Relaxed structures from a DFT study of interstitial Al in HfZrO4 (P21)

They can include metastable forms and reference structures, such as a clean host or a free molecule. Learned potentials proposed many of the starting structures, and made any amorphous part.

A periodic cell (AlHf16O64Zr16, charge -1), relaxed in DD-RSH-CAM:
97
Lattice="-0.0046 0 10.5321 10.0993 0 5.2652 -0.0023 10.1551 5.266" pbc="T T T"
O 2.295 0.998 1.965
Zr 0.909 2.542 2.55
Zr 3.985 0.051 2.897
O 2.677 3.426 3.257
O 0.15 6.31 3.805
O 0.133 1.221 3.871
O 5.526 1.137 3.999
O 0.095 3.787 4.118
O 2.88 0.701 4.598
O 8.034 0.663 4.579
O 2.831 5.855 4.566
Hf 3.916 2.441 4.965
Hf 1.178 5.036 5.455
O 2.248 3.245 5.939
O 7.245 3.306 5.982
O 2.203 8.42 6.028
O 4.922 1.285 6.432
O 9.919 1.267 6.505
O 4.875 6.418 6.458
O 4.874 3.876 6.7
O 2.213 5.89 7.12
O 2.063 0.552 7.151
O 7.279 0.746 7.171
O 7.235 5.838 7.169
Zr 1.331 2.406 7.658
Zr 6.2 2.554 7.679
Zr 6.248 7.657 7.72
Zr 1.204 7.609 7.755
Zr 3.843 0.042 8.008
Zr 3.88 5.187 8.03
Zr 8.869 5.075 8.055
O 7.896 3.255 8.618
O 7.938 8.334 8.61
O 2.833 8.43 8.64
O 2.533 3.718 8.754
O 5.351 1.216 9.095
O 0.234 1.273 9.119
O 0.173 6.298 9.061
O 5.237 6.357 9.108
O 5.171 3.81 9.255
O 0.144 8.83 9.343
O 5.267 8.851 9.325
O 0.054 3.815 9.41
O 2.86 0.523 9.841
O 7.911 0.717 9.836
Hf 3.739 2.403 9.775
O 7.862 5.8 9.818
O 2.842 5.975 9.786
Hf 8.941 7.579 10.348
Hf 8.844 2.513 10.424
Hf 3.877 7.656 10.357
Hf 1.261 5.01 10.591
Hf 6.202 0.013 10.683
Hf 6.198 5.05 10.72
Hf 1.151 10.085 10.685
Hf 6.303 10.108 10.742
O 2.193 8.342 11.239
O 2.316 3.167 11.251
O 7.179 3.289 11.262
O 7.307 8.311 11.277
O 4.795 1.374 11.615
O 9.892 1.246 11.726
O 9.926 6.33 11.7
O 4.867 6.367 11.738
O 4.927 8.892 11.925
O 9.951 3.785 11.972
O 9.95 8.885 11.982
O 4.769 3.849 12.1
O 7.217 0.717 12.446
O 2.185 5.802 12.383
O 7.21 5.783 12.446
Al 3.513 2.501 12.473
Zr 1.189 7.581 12.961
Zr 6.232 7.616 13.002
Zr 6.168 2.495 13.069
Zr 8.936 0.001 13.327
Zr 8.909 5.014 13.334
Zr 3.845 5.257 13.37
Zr 8.873 10.1 13.354
O 2.873 8.231 13.849
O 7.87 3.249 13.908
O 7.892 8.341 13.889
O 5.234 6.392 14.408
O 5.18 3.845 14.62
O 0.195 8.875 14.616
O 5.213 8.896 14.592
O 7.872 5.817 15.066
Hf 8.887 2.515 15.614
Hf 8.906 7.551 15.64
Hf 3.845 7.691 15.631
Hf 6.194 5.09 15.968
Hf 1.148 10.138 15.983
O 7.247 8.351 16.503
O 9.949 6.303 16.935
O 9.908 3.809 17.23
O 9.911 8.848 17.221
O 4.899 8.95 17.219

A periodic cell (AlHf16O64Zr16, charge +2, net moment 1 μB), relaxed in DD-RSH-CAM:
97
Lattice="-0.0046 0 10.5321 10.0993 0 5.2652 -0.0023 10.1551 5.266" pbc="T T T"
Zr 1.173 2.52 2.471
Zr 3.863 0.025 2.726
O 2.803 3.142 3.432
O 5.198 1.23 3.765
O 0.176 1.258 3.776
O 0.159 6.32 3.788
O 0.124 3.789 4.077
O 2.839 0.685 4.466
O 2.657 6.074 4.615
Hf 3.825 2.45 5.154
Hf 1.122 5.065 5.468
O 2.206 3.345 6.019
O 7.386 3.308 6.042
O 2.248 8.455 6.028
O 4.959 1.209 6.395
O 9.959 1.259 6.429
O 4.859 6.331 6.421
O 5.024 3.778 6.912
O 7.317 0.698 7.076
O 2.265 0.784 7.052
O 2.158 5.809 7.239
O 7.296 5.89 7.151
Zr 6.379 2.397 7.663
Zr 1.187 2.507 7.688
Zr 1.198 7.599 7.711
Zr 6.226 7.617 7.706
Zr 3.849 5.027 8.043
Zr 8.925 5.079 8.048
O 2.829 3.188 8.581
O 2.845 8.388 8.591
O 7.897 8.394 8.613
O 7.753 3.422 8.729
O 0.17 1.232 9.047
O 5.173 1.371 9.039
O 5.177 6.37 8.968
O 0.161 6.336 9.098
O 0.162 3.784 9.325
O 0.155 8.869 9.314
O 5.247 8.9 9.253
O 2.795 0.615 9.661
O 7.859 0.825 9.689
O 7.921 5.893 9.761
O 4.744 4.075 9.85
O 2.823 5.832 9.888
Hf 3.718 2.256 10.323
Hf 8.937 7.622 10.317
Hf 3.911 7.706 10.28
Hf 8.91 2.516 10.373
Hf 1.007 5.093 10.641
Hf 6.276 10.099 10.607
Hf 6.279 0.017 10.678
Hf 6.397 5.048 10.683
Hf 1.199 10.093 10.678
O 2.405 3.546 11.202
Al 3.675 4.939 11.224
O 2.241 8.352 11.242
O 7.275 8.352 11.234
O 7.237 3.295 11.278
O 4.886 6.314 11.492
O 9.945 1.235 11.656
O 4.934 1.301 11.677
O 9.909 6.353 11.715
O 4.904 8.838 11.89
O 9.955 8.882 11.927
O 9.896 3.789 11.957
O 2.327 0.956 12.213
O 4.861 3.959 12.264
O 7.294 0.785 12.382
O 2.378 5.717 12.401
O 7.237 5.829 12.424
Zr 6.212 2.557 13.043
Zr 1.283 7.553 13.011
Zr 6.239 7.593 12.982
Zr 3.894 10.129 13.221
Zr 8.892 5.06 13.328
Zr 8.949 10.106 13.298
O 2.922 8.36 13.833
O 7.902 3.3 13.891
Zr 3.834 4.93 13.903
O 7.897 8.343 13.867
O 5.259 6.352 14.442
O 5.261 8.944 14.544
O 0.209 8.845 14.569
O 5.329 3.661 14.789
O 7.897 0.764 15.008
O 7.918 5.822 15.082
Hf 8.922 2.48 15.572
Hf 8.908 7.61 15.629
Hf 3.9 7.696 15.636
Hf 1.139 10.104 15.917
Hf 6.284 5.058 16.045
O 7.295 8.438 16.503
O 9.947 6.351 16.994
O 10.002 3.809 17.216
O 4.9 8.91 17.177
O 9.995 8.85 17.227
Zr 8.92 10.115 18.519

A periodic cell (AlHf16O64Zr16, charge +3), relaxed in HSE06:
97
Lattice="-0.0046 0 10.5321 10.0993 0 5.2652 -0.0023 10.1551 5.266" pbc="T T T"
O 2.158 0.74 1.906
Zr 1.216 2.546 2.455
Zr 3.842 0.007 2.796
O 2.879 3.267 3.328
O 5.212 1.278 3.847
O 0.124 6.423 3.789
O 0.248 1.297 3.918
O 0.23 3.863 4.002
O 2.888 0.737 4.574
O 7.854 0.756 4.596
Hf 3.866 2.556 5.088
Hf 6.029 0.028 5.37
Hf 1.234 5.098 5.402
O 2.231 3.344 5.963
O 7.287 3.281 5.962
O 2.157 8.375 5.987
O 9.866 1.195 6.316
O 4.88 6.331 6.407
O 4.895 1.294 6.494
O 4.923 3.799 6.652
O 7.422 0.594 7.121
O 7.298 5.839 7.058
O 2.23 5.864 7.128
O 2.236 0.789 7.182
Zr 1.185 2.542 7.715
Zr 6.299 2.533 7.719
Zr 6.229 7.598 7.688
Zr 1.161 7.637 7.757
Zr 8.947 5.023 7.946
Zr 3.877 5.063 7.992
Zr 3.895 0.023 8.068
O 8.01 3.173 8.555
O 2.882 3.293 8.595
O 7.888 8.226 8.579
O 2.815 8.387 8.633
O 0.169 1.276 9.044
O 5.287 1.253 9.09
O 5.242 6.325 9.074
O 0.159 6.351 9.057
O 0.21 3.837 9.242
O 5.289 3.785 9.263
O 5.2 8.873 9.304
O 0.105 8.86 9.587
O 7.861 5.612 9.663
O 2.918 0.8 9.791
O 2.875 5.822 9.758
O 9.797 9.116 9.839
O 7.845 0.847 9.963
Hf 3.909 2.562 10.319
Hf 8.74 7.276 10.328
Hf 3.872 7.571 10.316
Hf 8.973 2.62 10.389
Hf 1.233 5.029 10.616
Hf 1.341 0.001 10.676
Hf 6.174 5.035 10.664
Hf 1.241 10.141 10.795
Al 8.703 9.952 11.131
O 2.214 3.249 11.212
O 7.403 8.588 11.171
O 7.275 3.341 11.27
O 2.28 8.35 11.277
O 4.844 1.282 11.737
O 9.91 1.254 11.729
O 4.894 6.352 11.724
O 9.986 6.366 11.688
O 4.89 3.813 11.902
O 9.945 3.831 11.898
O 4.923 8.893 11.939
O 7.395 6.057 12.197
O 9.856 8.998 12.263
O 2.239 5.75 12.362
O 7.184 0.706 12.521
Zr 6.249 2.526 12.978
Zr 1.317 7.474 12.952
Zr 6.247 7.649 13.007
Zr 3.92 5.064 13.299
Zr 8.932 5.108 13.255
O 7.922 3.302 13.843
Zr 8.911 10.146 13.77
O 7.846 8.353 14.006
O 2.724 8.492 13.974
O 5.256 6.358 14.327
O 5.229 3.807 14.552
O 5.178 8.88 14.599
O 7.886 5.787 14.976
O 2.824 5.901 14.964
Hf 8.963 2.629 15.55
Hf 3.854 7.616 15.632
Hf 8.858 7.497 15.703
Hf 6.228 5.048 15.93
Hf 6.164 10.148 16.003
O 7.268 8.421 16.543
O 9.979 6.269 16.938
O 9.952 3.75 17.135
O 4.829 8.878 17.207
O 10.055 8.84 17.461
Zr 8.896 10.1 18.572

A periodic cell (AlHf16O64Zr16, charge +3), relaxed in DD-RSH-CAM:
97
Lattice="-0.0046 0 10.5321 10.0993 0 5.2652 -0.0023 10.1551 5.266" pbc="T T T"
O 2.182 0.76 1.888
Zr 1.217 2.532 2.458
O 2.858 3.283 3.341
O 5.207 1.259 3.835
O 0.102 6.427 3.767
O 0.222 1.29 3.892
O 0.214 3.863 4.012
O 2.867 0.755 4.556
O 7.862 0.754 4.61
Hf 3.863 2.538 5.093
Hf 6.043 0.006 5.365
Hf 1.238 5.09 5.397
O 7.303 3.294 5.977
O 2.255 3.368 5.98
O 2.174 8.389 6.008
O 9.898 1.196 6.273
O 4.897 6.318 6.386
O 4.918 1.28 6.476
O 4.942 3.786 6.675
O 7.336 5.876 7.018
O 7.464 0.617 7.127
O 2.248 5.888 7.105
O 2.263 0.814 7.162
Zr 1.189 2.533 7.715
Zr 6.306 2.516 7.726
Zr 1.163 7.621 7.75
Zr 6.236 7.582 7.688
Zr 8.945 5.019 7.945
Zr 3.869 5.049 7.983
Zr 3.892 0.008 8.068
Zr 3.833 10.146 8.065
O 7.984 3.211 8.571
O 2.86 3.318 8.612
O 7.862 8.258 8.596
O 2.783 8.408 8.651
O 0.154 1.28 9.012
O 0.129 6.349 9.031
O 5.22 6.314 9.045
O 5.271 1.242 9.072
O 0.195 3.837 9.25
O 5.272 3.773 9.278
O 5.175 8.86 9.325
O 7.834 5.651 9.635
O 0.065 8.85 9.636
O 2.847 5.841 9.729
O 2.903 0.819 9.77
O 7.823 0.869 9.95
O 9.789 9.127 9.863
Hf 3.904 2.549 10.323
Hf 8.738 7.287 10.325
Hf 3.861 7.551 10.315
Hf 8.973 2.613 10.388
Hf 1.24 5.015 10.614
Hf 6.181 5.021 10.652
Hf 1.245 10.127 10.8
Al 8.72 9.963 11.147
O 2.231 3.268 11.229
O 7.43 8.609 11.189
O 7.295 3.362 11.287
O 2.306 8.369 11.3
O 4.86 1.273 11.725
O 9.931 1.252 11.707
O 4.909 6.339 11.697
O 9.995 6.365 11.665
O 4.906 3.803 11.917
O 9.96 3.822 11.906
O 4.951 8.887 11.965
O 7.411 6.074 12.178
O 2.267 5.771 12.337
O 9.875 9.017 12.291
O 7.205 0.728 12.514
Zr 6.253 2.514 12.981
Zr 1.329 7.466 12.96
Zr 6.241 7.622 13.01
Zr 8.927 5.094 13.238
Zr 3.91 5.044 13.291
Zr 8.895 10.111 13.798
O 7.906 3.313 13.856
O 7.814 8.353 14.025
O 2.703 8.513 13.994
O 5.232 6.344 14.304
O 5.21 3.794 14.568
O 5.157 8.871 14.623
O 7.858 5.788 14.942
O 2.798 5.922 14.937
Hf 8.963 2.623 15.55
Hf 3.845 7.601 15.637
Hf 8.83 7.456 15.708
Hf 6.23 5.026 15.928
Hf 1.35 10.149 15.936
Hf 6.167 10.137 16.006
O 7.285 8.44 16.563
O 10 6.265 16.923
O 9.962 3.742 17.149
O 4.846 8.867 17.232
O 10.09 8.853 17.513
Zr 8.895 10.093 18.583
